Relaxed crystal structures

Ba3Al2Ge2 (Immm), relaxed in r2SCAN+rVV10:
{"group": "Immm", "cell": {"a": 5.132, "b": 19.906, "c": 4.333}, "sites": [["Ba", "2a", 0, 0, 0], ["Ba", "4h", 0, 0.1847, 0.5], ["Al", "4g", 0, 0.4352, 0], ["Ge", "4h", 0, 0.3649, 0.5]]}

Ba2Ge2H (Pmmn), relaxed in r2SCAN+rVV10:
{"group": "Pmmn", "origin": 2, "cell": {"a": 4.866, "b": 4.205, "c": 13.437}, "sites": [["Ba", "2a", 0.25, 0.25, 0.0995], ["Ba", "2b", 0.25, 0.75, 0.3937], ["Ge", "2a", 0.25, 0.25, 0.7877], ["Ge", "2b", 0.25, 0.75, 0.678], ["H", "2b", 0.25, 0.75, 0.9886]]}

Ba4Ge4H (Pmmn), relaxed in r2SCAN+rVV10:
{"group": "Pmmn", "origin": 2, "cell": {"a": 4.984, "b": 4.259, "c": 25.083}, "sites": [["Ba", "2a", 0.25, 0.25, 0.0504], ["Ba", "2b", 0.25, 0.75, 0.2027], ["Ba", "2b", 0.25, 0.75, 0.6868], ["Ba", "2a", 0.25, 0.25, 0.5539], ["Ge", "2a", 0.25, 0.25, 0.8917], ["Ge", "2b", 0.25, 0.75, 0.8326], ["Ge", "2b", 0.25, 0.75, 0.3495], ["Ge", "2a", 0.25, 0.25, 0.4105], ["H", "2b", 0.25, 0.75, 0.9927]]}

Ba4Ge4H (Pmm2), relaxed in r2SCAN+rVV10:
{"group": "Pmm2", "cell": {"a": 4.961, "b": 4.238, "c": 12.454}, "sites": [["Ba", "1a", 0, 0, 0.1028], ["Ba", "1d", 0.5, 0.5, 0.8982], ["Ba", "1b", 0, 0.5, 0.39], ["Ba", "1c", 0.5, 0, 0.6115], ["Ge", "1d", 0.5, 0.5, 0.1953], ["Ge", "1a", 0, 0, 0.8043], ["Ge", "1c", 0.5, 0, 0.3153], ["Ge", "1b", 0, 0.5, 0.682], ["H", "1b", 0, 0.5, 0.9863]]}

Ba8Ge8H3 (Cmm2), relaxed in r2SCAN+rVV10:
{"group": "Cmm2", "cell": {"a": 9.832, "b": 8.456, "c": 12.93}, "sites": [["Ba", "4e", 0, 0.2556, 0.101], ["Ba", "4d", 0.262, 0, 0.8981], ["Ba", "2a", 0, 0, 0.3889], ["Ba", "2b", 0, 0.5, 0.3904], ["Ba", "4c", 0.25, 0.25, 0.6072], ["Ge", "4d", 0.2487, 0, 0.203], ["Ge", "4e", 0, 0.2396, 0.7959], ["Ge", "4c", 0.25, 0.25, 0.3191], ["Ge", "2a", 0, 0, 0.6769], ["Ge", "2b", 0, 0.5, 0.684], ["H", "2b", 0, 0.5, 0.9855], ["H", "4c", 0.25, 0.25, 0.0122]]}

Ba5Ge3H (I4/mcm), relaxed in r2SCAN+rVV10:
{"group": "I4/mcm", "cell": {"a": 8.473, "c": 16.444}, "sites": [["Ba", "4c", 0, 0, 0], ["Ba", "16l", 0.1741, 0.6741, 0.1493], ["Ge", "4a", 0, 0, 0.25], ["Ge", "8h", 0.3952, 0.8952, 0], ["H", "4b", 0, 0.5, 0.25]]}

Ba2AlGe (Pmmn), relaxed in r2SCAN+rVV10:
{"group": "Pmmn", "origin": 2, "cell": {"a": 5.06, "b": 4.363, "c": 12.538}, "sites": [["Ba", "2a", 0.25, 0.25, 0.1146], ["Ba", "2b", 0.25, 0.75, 0.3971], ["Al", "2a", 0.25, 0.25, 0.7998], ["Ge", "2b", 0.25, 0.75, 0.6821]]}

Ba8Ge8H3 (Cmm2), relaxed in r2SCAN+rVV10:
{"group": "Cmm2", "cell": {"a": 9.84, "b": 8.432, "c": 12.716}, "sites": [["Ba", "4e", 0, 0.2579, 0.104], ["Ba", "4d", 0.2659, 0, 0.8908], ["Ba", "2a", 0, 0, 0.3927], ["Ba", "2b", 0, 0.5, 0.3958], ["Ba", "4c", 0.25, 0.25, 0.5968], ["Ge", "4d", 0.2446, 0, 0.1829], ["Ge", "4e", 0, 0.2392, 0.8042], ["Ge", "4c", 0.25, 0.25, 0.3004], ["Ge", "2a", 0, 0, 0.6854], ["Ge", "2b", 0, 0.5, 0.689], ["H", "2b", 0, 0.5, 0.9841], ["H", "4d", 0.2493, 0, 0.4825]]}

Ba8Ge8H3 (Pm), relaxed in r2SCAN+rVV10:
{"group": "Pm", "cell": {"a": 9.928, "b": 4.207, "c": 12.815, "beta": 90.34}, "sites": [["Ba", "1a", 0.012, 0, 0.104], ["Ba", "1a", 0.4796, 0, 0.1061], ["Ba", "1b", 0.2354, 0.5, 0.8956], ["Ba", "1b", 0.7765, 0.5, 0.8931], ["Ba", "1b", -0.0067, 0.5, 0.3901], ["Ba", "1b", 0.5048, 0.5, 0.3974], ["Ba", "1a", 0.2728, 0, 0.6089], ["Ba", "1a", 0.7303, 0, 0.6056], ["Ge", "1b", 0.2587, 0.5, 0.2103], ["Ge", "1b", 0.7373, 0.5, 0.186], ["Ge", "1a", 0.238, 0, 0.3237], ["Ge", "1a", 0.756, 0, 0.3012], ["Ge", "1b", 0.001, 0.5, 0.6662], ["Ge", "1b", 0.5025, 0.5, 0.7118], ["Ge", "1a", -0.0052, 0, 0.7824], ["Ge", "1a", 0.5171, 0, 0.8271], ["H", "1b", 0.0033, 0.5, 0.9932], ["H", "1a", 0.2477, 0, 0.0105], ["H", "1a", 0.5008, 0, 0.5078]]}

Ba4Ge4H (P21/m), relaxed in r2SCAN+rVV10:
{"group": "P2_1/m", "cell": {"a": 9.979, "b": 4.232, "c": 12.552, "beta": 90.55}, "sites": [["Ba", "2e", 0.8874, 0.75, 0.1035], ["Ba", "2e", 0.3539, 0.75, 0.1069], ["Ba", "2e", 0.8692, 0.25, 0.3858], ["Ba", "2e", 0.3812, 0.25, 0.3937], ["Ge", "2e", 0.1289, 0.25, 0.2105], ["Ge", "2e", 0.612, 0.25, 0.1846], ["Ge", "2e", 0.1293, 0.75, 0.3311], ["Ge", "2e", 0.6211, 0.75, 0.305], ["H", "2e", 0.1227, 0.75, 0.0109]]}

Ba4Ge4H (Pmmn), relaxed in r2SCAN+rVV10:
{"group": "Pmmn", "origin": 2, "cell": {"a": 9.989, "b": 4.219, "c": 12.517}, "sites": [["Ba", "4f", 0.5212, 0.25, 0.8578], ["Ba", "2a", 0.25, 0.25, 0.3546], ["Ba", "2b", 0.25, 0.75, 0.6385], ["Ge", "2b", 0.25, 0.75, 0.9167], ["Ge", "2a", 0.25, 0.25, 0.0373], ["Ge", "4f", 0.4903, 0.25, 0.5597], ["H", "2b", 0.25, 0.75, 0.2411]]}

Ba4Ge4H (Pmc21), relaxed in r2SCAN+rVV10:
{"group": "Pmc2_1", "cell": {"a": 4.226, "b": 9.987, "c": 12.434}, "sites": [["Ba", "2a", 0, 0.8718, 0.104], ["Ba", "2a", 0, 0.3818, 0.1087], ["Ba", "2b", 0.5, 0.1065, 0.8911], ["Ba", "2b", 0.5, 0.6405, 0.894], ["Ge", "2a", 0, 0.8743, 0.7959], ["Ge", "2a", 0, 0.3755, 0.8201], ["Ge", "2b", 0.5, 0.8621, 0.6756], ["Ge", "2b", 0.5, 0.3824, 0.6985], ["H", "2b", 0.5, 0.8734, 0.9891]]}
